Relaxed structures: amorphous Al48Hf33Ti19 oxide

A learned potential made each cell by melting and quenching, and DFT then relaxed it at 0 K.

A cell of the glass, with its volume free (Al18Hf12O65Ti7), relaxed in r2SCAN+rVV10:
102
Lattice="10.723 0 0 0 10.723 0 0 0 10.723" pbc="T T T"
Hf 3.655 9.326 0.022
Hf 2.118 1.692 0.067
Hf 9.125 7.563 0.082
O 6.659 3.317 0.347
O 1.035 3.364 0.315
Al 6.055 6.869 0.32
O 7.131 8.396 0.377
O 10.217 5.85 0.598
Al 5.019 3.812 0.721
O 2.635 5.617 0.667
O 3.644 0.49 0.835
O 7.792 0.495 1.003
Al 0.38 9.895 1.146
O 9.257 3.583 1.188
O 9.863 8.754 1.378
O 1.979 9.044 1.356
Hf 7.745 2.363 1.72
O 4.845 9.323 1.819
Hf 2.2 4.262 1.971
Al 9.716 5.06 2.086
O 2.226 2.138 2.215
O 5.93 6.79 2.154
O 4.259 3.993 2.266
O 0.102 0.444 2.376
O 5.843 1.908 2.484
Hf 4.45 0.497 2.743
O 8.598 6.175 2.804
O 0.366 4.526 2.994
O 7.132 3.986 3.138
Al 2.217 8.792 3.128
Ti 5.319 8.24 3.181
Al 1.422 1.12 3.445
O 2.643 10.494 3.54
Al 9.538 0.459 3.581
O 8.622 1.939 3.634
Ti 7.029 5.889 3.568
O 3.58 7.664 3.663
Ti 5.337 3.339 3.834
O 2.458 4.915 4.039
O 0.796 8.369 3.971
O 5.644 9.954 4.06
O 8.747 9.829 4.245
O 4.11 1.897 4.271
O 5.186 5.194 4.337
Al 3.669 6.048 4.515
O 6.595 7.58 4.512
Al 0.884 4.23 4.714
O 0.14 0.38 4.797
O 1.451 2.438 4.83
Ti 8.081 3.344 4.966
O 6.346 2.783 5.268
O 9.922 3.87 5.279
O 7.676 5.268 5.284
Hf 7.163 9.454 5.389
Hf 10.512 8.985 5.519
Al 3.041 2.057 5.607
O 8.784 8.212 6.089
O 3.447 6.403 6.225
O 2.287 0.679 6.418
Al 0.575 1.088 6.359
O 1.167 4.758 6.478
O 3.554 3.364 6.6
Hf 7.603 6.662 6.732
O 1.086 7.902 6.724
O 6.833 0.185 6.76
O 8.324 2.78 6.76
Al 2.829 4.937 7.088
O 6.408 8.408 7.062
O 10.561 10.313 7.148
Al 2.832 7.814 7.177
O 3.83 9.246 7.211
O 9.458 6.021 7.348
Hf 10.022 3.975 7.372
Al 7.161 1.75 7.633
O 10.686 2.041 7.715
Al 5.495 9.889 7.715
O 4.632 0.853 7.762
Al 3.012 0.094 7.929
O 6.752 5.583 8.121
Ti 0.458 6.63 8.18
Hf 4.209 2.764 8.539
O 6.202 2.975 8.49
O 2.418 6.856 8.616
O 3.557 4.705 8.652
O 2.469 1.657 8.818
Hf 9.912 0.303 8.888
O 0.46 4.881 8.905
O 8.075 1.001 8.983
O 8.918 3.923 9.255
O 2.499 9.847 9.305
O 10.556 7.665 9.383
Ti 7.168 4.525 9.531
O 5.619 9.965 9.542
O 8.853 9.411 9.569
Al 3.529 6 9.917
O 4.489 7.539 10.348
Al 10.338 4.287 10.42
Ti 7.302 10.092 10.362
O 0.418 0.364 10.509
O 5.235 5.284 10.512
O 3.866 2.867 10.554
O 7.63 6.04 10.588

A cell of the glass, with its volume free (Al18Hf12O65Ti7), relaxed in r2SCAN+rVV10:
102
Lattice="10.3595 0 0 0 10.3595 0 0 0 10.3595" pbc="T T T"
Ti 4.753 1.431 0.179
O 0.612 4.364 0.241
O 1.115 9.495 0.195
O 3.065 4.952 0.328
O 0.324 6.917 0.273
Al 2.036 6.486 0.643
Al 6.683 4.579 0.71
O 8.154 7.929 0.729
Hf 6.125 7.697 0.904
O 8.441 4.938 0.968
Ti 0.586 0.669 1.098
O 9.176 10.253 1.184
O 6.436 1.355 1.405
O 4.116 2.545 1.633
O 9.641 2.33 1.777
Al 0.376 3.743 1.879
Al 3.406 4.186 1.873
O 6.634 9.304 2.093
O 6.726 6.242 2.237
O 6.277 3.867 2.28
O 1.969 3.303 2.376
O 2.107 6.559 2.433
O 4.557 7.998 2.389
O 1.537 0.639 2.639
Al 8.452 5.578 2.687
Hf 8.549 8.934 2.749
O 4.266 0.451 2.904
Al 2.892 1.743 2.854
O 10.169 4.941 3.018
O 4.237 5.231 2.967
Hf 5.711 2.175 3.249
O 9.122 7.1 3.162
Al 9.268 1.986 3.439
O 0.349 8.807 3.513
Ti 5.421 9.572 3.506
Al 5.974 5.157 3.566
Ti 3.833 6.957 3.665
O 8.956 0.312 3.877
Hf 0.654 6.825 3.865
O 7.782 2.534 4.071
O 3.785 2.564 4.137
O 7.705 5.07 4.221
O 0.377 2.107 4.388
O 7.296 8.738 4.435
O 6.247 0.623 4.467
O 5.46 6.472 4.685
O 2.47 7.653 4.739
Hf 0.514 10.33 4.826
O 5.682 3.793 4.928
O 4.745 8.703 5.028
Ti 7.591 3.757 5.481
O 2.774 5.065 5.483
O 2.367 10.229 5.634
Ti 3.811 3.57 5.745
Ti 6.515 7.647 5.748
Hf 7.836 0.28 5.786
O 9.542 9.246 5.946
O 0.473 6.661 6.01
Al 3.309 8.75 6.004
Al 0.466 2.742 6.07
O 9.408 3.852 6.08
O 8.142 6.889 6.2
O 2.24 2.573 6.285
O 9.96 1.207 6.567
O 7.227 2.03 6.653
Al 2.036 6.137 6.693
O 4.523 1.962 6.779
Al 2.998 1.029 6.939
Al 9.729 7.812 6.949
O 6.686 9.408 6.886
O 3.177 7.445 7.237
O 7.293 4.409 7.394
O 5.957 6.816 7.468
O 4.61 4.479 7.558
O 3.95 9.814 7.556
Al 7.656 6.248 7.829
Al 9.095 3.817 7.875
Hf 5.848 2.914 8
O 0.521 3.175 7.953
O 1.729 0.629 8.155
O 2.238 5.297 8.247
O 0.678 8.37 8.207
Al 5.62 9.657 8.273
Al 0.017 1.344 8.402
O 8.573 7.751 8.405
O 9.106 5.387 8.646
Hf 4.367 6.254 8.647
O 8.838 2.513 9.016
Hf 2.414 9.179 9.019
O 9.18 0.132 9.083
O 6.171 0.823 9.106
O 3.895 2.577 9.313
Hf 2.074 3.583 9.293
O 5.515 8.403 9.477
O 3.071 7.43 9.942
Hf 9.631 8.649 9.859
O 6.535 3.176 9.961
O 5.811 5.84 10.126
O 1.024 1.847 10.181
O 3.729 0.055 10.297
Hf 7.871 1.361 10.295
Al 9.701 5.518 10.257

A cell of the glass, with its volume free (Al16Hf12O62Ti7), relaxed in r2SCAN+rVV10:
97
Lattice="10.3183 0 0 0 10.3183 0 0 0 10.3183" pbc="T T T"
O 1.187 3.877 0.005
O 3.606 6.07 0.139
O 6.479 2.422 0.215
O 3.241 9.003 0.24
O 9.651 9.036 0.349
Hf 7.047 6.628 0.62
O 0.833 6.72 0.617
Al 10.159 0.326 0.743
O 8.423 0.78 0.673
Hf 2.093 2.305 0.726
O 3.976 3.13 0.678
O 7.974 4.331 0.864
Ti 5.021 9.349 0.852
Hf 10.005 4.975 1.083
O 6.879 8.716 1.069
Hf 2.609 7.374 1.304
O 4.744 0.741 1.443
Ti 4.498 5.027 1.556
Hf 7.854 2.409 1.717
O 9.884 2.916 1.772
O 1.13 0.472 1.917
O 8.648 6.539 1.855
O 5.799 6.194 2.177
O 4.454 8.318 2.306
O 3.037 5.906 2.642
O 2.333 2.552 2.761
O 0.365 5.1 2.986
Hf 4.367 1.901 3.115
O 4.666 3.948 3.142
O 1.79 8.181 3.071
O 8.842 1.135 3.236
O 6.498 2.07 3.165
Al 1.852 9.904 3.325
Hf 0.389 2.193 3.5
Al 8.5 6.625 3.567
O 3.371 0.294 3.831
Ti 5.455 8.114 3.881
O 6.119 9.9 3.897
Hf 1.429 6.345 4.121
Ti 7.418 0.764 4.32
O 7.179 7.548 4.339
O 9.879 7.471 4.27
O 0.87 0.468 4.521
O 8.099 5.198 4.504
Al 4.448 4.794 4.648
O 4.917 6.461 4.958
O 9.979 2.943 5.075
O 2.763 4.71 5.131
O 4.563 1.934 5.239
O 4.185 8.711 5.17
Al 9.328 4.457 5.499
O 8.398 9.912 5.586
Al 9.255 8.338 5.675
Ti 4.082 0.148 5.797
O 5.683 4.266 5.798
O 0.437 5.452 5.779
O 7.235 1.887 5.902
O 2.268 7.113 5.988
Hf 6.815 6.051 6.141
Al 0.912 0.32 6.266
Al 5.695 2.644 6.401
O 0.407 8.96 6.446
Al 4.05 7.395 6.456
O 8.513 7.156 6.745
O 2.571 0.427 6.833
Ti 2.065 5.144 6.791
O 5.539 0.032 6.914
O 8.423 4.64 7.007
O 5.784 7.675 6.959
Hf 8.156 0.741 7.299
O 10.119 1.223 7.253
Al 1.556 8.009 7.421
O 1.514 3.629 7.54
O 3.705 5.86 7.616
O 3.372 8.529 7.793
Al 9.194 6.03 8.007
O 6.399 5.477 8.113
O 5.555 2.68 8.192
O 0.585 6.663 8.165
Al 5.861 8.973 8.185
O 8.332 2.286 8.579
Hf 0.05 2.878 8.647
O 7.615 9.571 8.576
O 1.195 8.974 8.944
Al 4.835 6.066 9.026
Al 2.794 9.788 8.977
Hf 7.221 3.902 9.147
O 9.359 4.582 9.216
O 3.069 1.186 9.544
O 8.661 6.976 9.515
O 5.302 10.247 9.45
O 5.6 7.655 9.56
Al 0.057 7.734 9.693
Ti 4.904 1.802 9.801
O 0.542 1.406 9.899
O 5.752 5.034 10.295
Al 7.994 9.519 10.311

A cell of the glass, with its volume free (Al18Hf12O65Ti7), relaxed in r2SCAN+rVV10:
102
Lattice="10.7311 0 0 0 10.7311 0 0 0 10.7311" pbc="T T T"
O 6.907 9.07 0.012
Hf 9.97 1.574 0.169
O 1.68 5.389 0.291
O 9.701 6.465 0.467
Al 8.395 9.764 0.482
O 8.414 2.822 0.635
O 0.493 3.102 0.629
Al 10.684 4.873 0.571
Al 1.063 9.702 0.657
O 3.259 7.61 0.934
O 4.657 5.432 1.055
Al 3.729 0.607 1.244
O 0.362 0.423 1.378
Al 2.982 5.865 1.447
Ti 6.308 5.35 1.55
O 8.321 0.514 1.628
Al 10.039 7.766 1.643
Hf 6.83 2.031 1.747
O 0.938 8.306 1.701
O 2.653 10.027 1.754
O 2.581 1.751 1.913
O 8.743 8.843 2.136
O 5.25 0.634 2.158
Ti 1.488 3.192 2.204
O 0.184 4.761 2.359
O 6.458 3.804 2.457
O 2.907 4.285 2.51
Al 2.625 8.333 2.546
O 6.878 6.618 2.691
O 2.308 6.577 3.067
O 9.952 7.005 3.345
Hf 1.472 0.369 3.39
Ti 8.375 10.702 3.384
Al 0.641 5.99 3.524
O 4.322 8.624 3.593
O 6.941 9.555 3.649
O 7.426 1.484 3.833
O 0.889 2.42 3.808
Ti 5.142 10.326 3.787
O 10.134 0.011 3.917
Hf 8.016 7.655 3.881
O 1.763 9.112 4.026
O 3.401 0.527 4.204
Al 3.079 4.804 4.197
O 4.636 5.677 4.31
O 1.368 4.957 4.797
Al 4.727 7.362 4.874
O 3.862 3.419 5.17
Al 0.517 3.457 5.291
O 5.551 0.335 5.376
O 6.309 7.87 5.435
Al 5.253 4.482 5.531
O 8.882 8.827 5.477
O 1.35 0.335 5.582
O 8.257 6.304 5.623
O 6.837 3.71 5.69
O 9.649 3.717 5.807
Ti 2.35 9.053 5.84
O 3.32 7.591 5.886
Hf 6.863 1.69 6.033
Hf 10.26 10.248 5.957
Hf 3.261 1.428 6.101
O 8.585 0.668 6.245
Al 8.306 4.673 6.275
O 1.599 2.72 6.476
O 0.783 8.677 6.743
O 5.175 5.628 6.814
Hf 7.702 7.905 6.871
O 3.344 10.157 6.997
O 4.983 1.901 7.223
O 7.124 9.764 7.92
O 7.905 4.961 8.043
O 9.941 10.175 7.97
O 7.589 1.963 8.054
Al 8.39 0.322 8.178
O 2.707 1.372 8.259
Ti 1.342 2.885 8.343
O 0.928 4.621 8.304
O 9.28 7.341 8.341
O 6.63 7.394 8.585
Hf 5.518 5.745 8.678
Hf 0.138 8.515 8.737
O 5.729 3.823 8.823
Al 3.206 10.422 8.829
O 10.686 1.929 9.061
Hf 4.428 2.346 9.154
O 1.578 7.196 9.152
O 4.343 8.997 9.211
Al 6.138 8.999 9.233
O 2.958 3.678 9.294
Al 2.157 5.414 9.289
O 3.759 6.27 9.33
Hf 7.568 3.321 9.521
Ti 8.669 6.028 9.593
O 1.851 9.61 9.754
O 9.516 4.471 9.873
Al 3.117 7.868 9.925
O 8.571 0.405 9.95
O 3.961 0.64 10.25
O 7.071 5.386 10.462
O 6.009 2.284 10.644
O 10.093 9.092 10.642

A cell of the glass, with its volume free (Al18Hf12O65Ti7), relaxed in r2SCAN+rVV10:
102
Lattice="10.4768 0 0 0 10.4768 0 0 0 10.4768" pbc="T T T"
O 7.353 4.962 0.011
O 5.152 6.644 0.108
O 0.643 2.6 0.2
Hf 1.16 4.708 0.173
Al 1.056 0.807 0.347
O 8.667 1.075 0.256
O 7.721 9.35 0.311
O 1.53 6.707 0.432
O 3.03 4.403 0.82
Ti 0.284 7.855 0.882
O 0.002 9.848 0.909
O 6.394 1.428 1.074
Al 8.79 5.165 1.135
Al 3.821 10.038 1.08
O 8.649 3.352 1.361
O 5.142 3.483 1.499
O 9.267 6.979 1.477
Ti 7.692 0.195 1.586
Al 4.792 7.347 1.626
O 0.152 4.519 1.95
O 3.617 8.607 2.037
O 3.893 0.978 2.111
Al 10.036 2.606 2.219
O 1.074 1.221 2.285
O 6.284 7.978 2.361
Al 5.471 1.888 2.596
O 3.791 6.198 2.607
Ti 4.019 4.342 2.652
O 7.843 5.536 2.652
Al 7.965 7.335 2.716
O 1.018 8.392 2.675
O 8.972 1.159 2.905
O 8.523 9.133 2.89
O 2.353 3.536 3.047
Hf 10.354 10.012 3.066
Al 2.657 1.714 3.174
O 6.368 0.308 3.261
O 6.896 2.8 3.5
Al 0.943 4.486 3.563
Hf 2.534 7.458 3.728
Al 7.108 4.504 3.812
O 4.299 2.551 3.938
O 10.393 3.107 4.014
O 5.421 4.96 3.992
O 1.221 6.085 4.03
Ti 6.386 8.977 4.065
O 7.412 7.421 4.505
Hf 7.66 1.386 4.698
O 4.756 8.63 4.68
O 2.351 1.132 4.842
O 0.175 9.978 4.975
O 7.825 4.854 5.392
O 7.36 9.969 5.445
O 3.458 6.258 5.523
O 2.183 8.449 5.502
Al 3.454 2.526 5.595
Al 4.941 5.345 5.604
Al 0.382 2.569 5.678
O 9.263 1.334 5.817
O 1.997 3.65 5.794
Al 7.57 6.525 6.08
Al 1.617 10.387 6.137
O 7.015 2.59 6.376
O 4.426 3.915 6.494
Hf 9.143 9.73 6.542
Hf 4.139 8.15 6.57
O 5.8 6.534 6.652
O 8.753 7.708 6.714
O 4.297 1.439 6.786
O 10.021 3.638 6.804
O 1.061 1.48 6.97
Al 8.293 3.819 6.96
Al 1.405 7.851 7.067
Hf 2.509 5.112 7.296
O 0.465 9.266 7.29
O 2.97 9.817 7.274
O 0.589 6.315 7.386
Ti 5.625 2.404 7.571
O 7.891 5.402 7.745
O 2.87 7.165 7.802
O 5.349 9.124 7.847
O 8.267 9.997 8.358
Hf 0.121 2.47 8.523
Hf 9.37 6.669 8.492
O 8.577 2.843 8.636
Hf 4.022 0.235 8.717
O 6.049 1.039 8.675
O 1.525 4.038 8.717
O 3.996 5.059 8.773
O 7.289 7.525 8.994
O 5.94 3.621 9.08
Hf 6.139 5.826 9.142
O 0.179 0.597 9.241
Ti 6.676 9.254 9.18
O 3.686 2.216 9.265
O 9.973 8.227 9.62
Al 9.35 9.995 9.852
Ti 4.174 3.714 10.041
O 9.807 5.327 9.964
Hf 7.468 2.774 10.339
O 5.03 9.709 10.29
O 2.606 0.048 10.363

A cell of the glass, with its volume free (Al18Hf12O65Ti7), relaxed in r2SCAN+rVV10:
102
Lattice="10.4886 0 0 0 10.4886 0 0 0 10.4886" pbc="T T T"
O 5.24 7.738 0.088
Ti 0.853 1.727 0.206
O 1.908 3.549 0.308
O 0.651 10.33 0.253
O 8.281 3.654 0.363
O 4.591 4.446 0.445
O 3.284 9.846 0.396
Al 7.037 7.521 0.843
Al 1.696 5.213 0.888
Al 8.749 5.271 0.969
O 6.847 5.773 1.036
O 8.633 10.265 0.982
O 5.977 0.472 1.088
Hf 7.869 1.699 1.113
O 0.072 5.595 1.237
O 9.914 2.064 1.415
O 8.755 7.586 1.359
O 0.57 8.142 1.501
Ti 4.725 1.738 1.618
Hf 4.847 9.23 1.585
Al 5.765 4.623 1.791
O 1.795 1.269 1.866
O 6.273 2.887 2.021
Hf 1.694 9.688 1.988
O 6.546 8.497 2.32
O 2.681 5.418 2.409
O 3.263 8.301 2.49
Al 10.081 6.857 2.555
O 4.035 3.105 2.842
O 8.811 5.371 2.83
Hf 8.378 9.494 2.842
O 4.294 0.366 2.903
Al 0.285 1.611 2.899
O 8.011 1.097 3.105
O 10.389 10.25 3.146
O 1.125 3.102 3.404
Al 2.613 3.964 3.438
Al 2.695 6.908 3.396
O 5.509 5.141 3.513
O 9.125 7.838 3.788
O 0.998 6.814 3.876
O 2.05 10.164 4.206
Hf 5.482 3.162 4.44
Al 8.451 4.848 4.437
Al 3.519 0.551 4.49
O 7.542 3.339 4.572
O 10.279 1.602 4.721
O 7.746 9.838 4.835
O 3.731 6.998 4.855
Al 0.482 10.343 5.049
O 3.633 2.233 5.081
Al 0.719 3.188 5.146
O 2.229 4.504 5.136
Hf 8.093 1.388 5.152
O 10.007 4.446 5.201
Ti 5.456 6.1 5.241
O 7.339 6.104 5.194
O 6.125 1.595 5.65
Hf 8.337 8.031 5.639
O 4.33 10.102 5.71
Hf 0.809 6.027 5.814
O 4.94 4.428 5.944
O 10.03 9.101 5.95
O 5.614 7.685 6.339
O 9.536 6.493 6.543
Hf 3.636 8.386 6.537
O 1.681 7.788 6.559
O 1.082 0.257 6.718
O 1.444 2.809 6.765
Ti 3.324 3.2 6.834
Al 5.334 0.535 6.912
O 9.09 1.531 6.974
Al 0.493 9.198 7.538
O 6.884 10.302 7.512
O 4.119 1.736 7.563
O 7.973 7.909 7.592
Al 0.498 1.607 7.744
O 1.389 5.5 7.705
O 8.174 4.202 7.866
Ti 8.313 5.981 8.103
O 3.796 7.107 8.118
Al 8.307 0.524 8.225
O 4.654 9.736 8.18
Hf 6.278 8.392 8.441
O 2.24 9.233 8.387
O 3.749 4.199 8.463
O 6.355 6.246 8.59
Ti 1.847 6.941 8.59
O 9.706 10.051 8.611
O 0.263 7.833 8.864
O 1.903 1.386 9.031
Ti 3.194 0.052 9.175
O 10.252 2.461 9.183
Al 8.622 3.168 9.184
O 7.747 1.617 9.479
Hf 4.65 5.964 9.555
O 8.902 6.006 9.737
Al 3.45 3.362 9.985
O 7.535 8.598 9.959
O 2.559 6.235 10.197
O 4.083 1.807 10.41
Hf 9.703 8.823 10.398
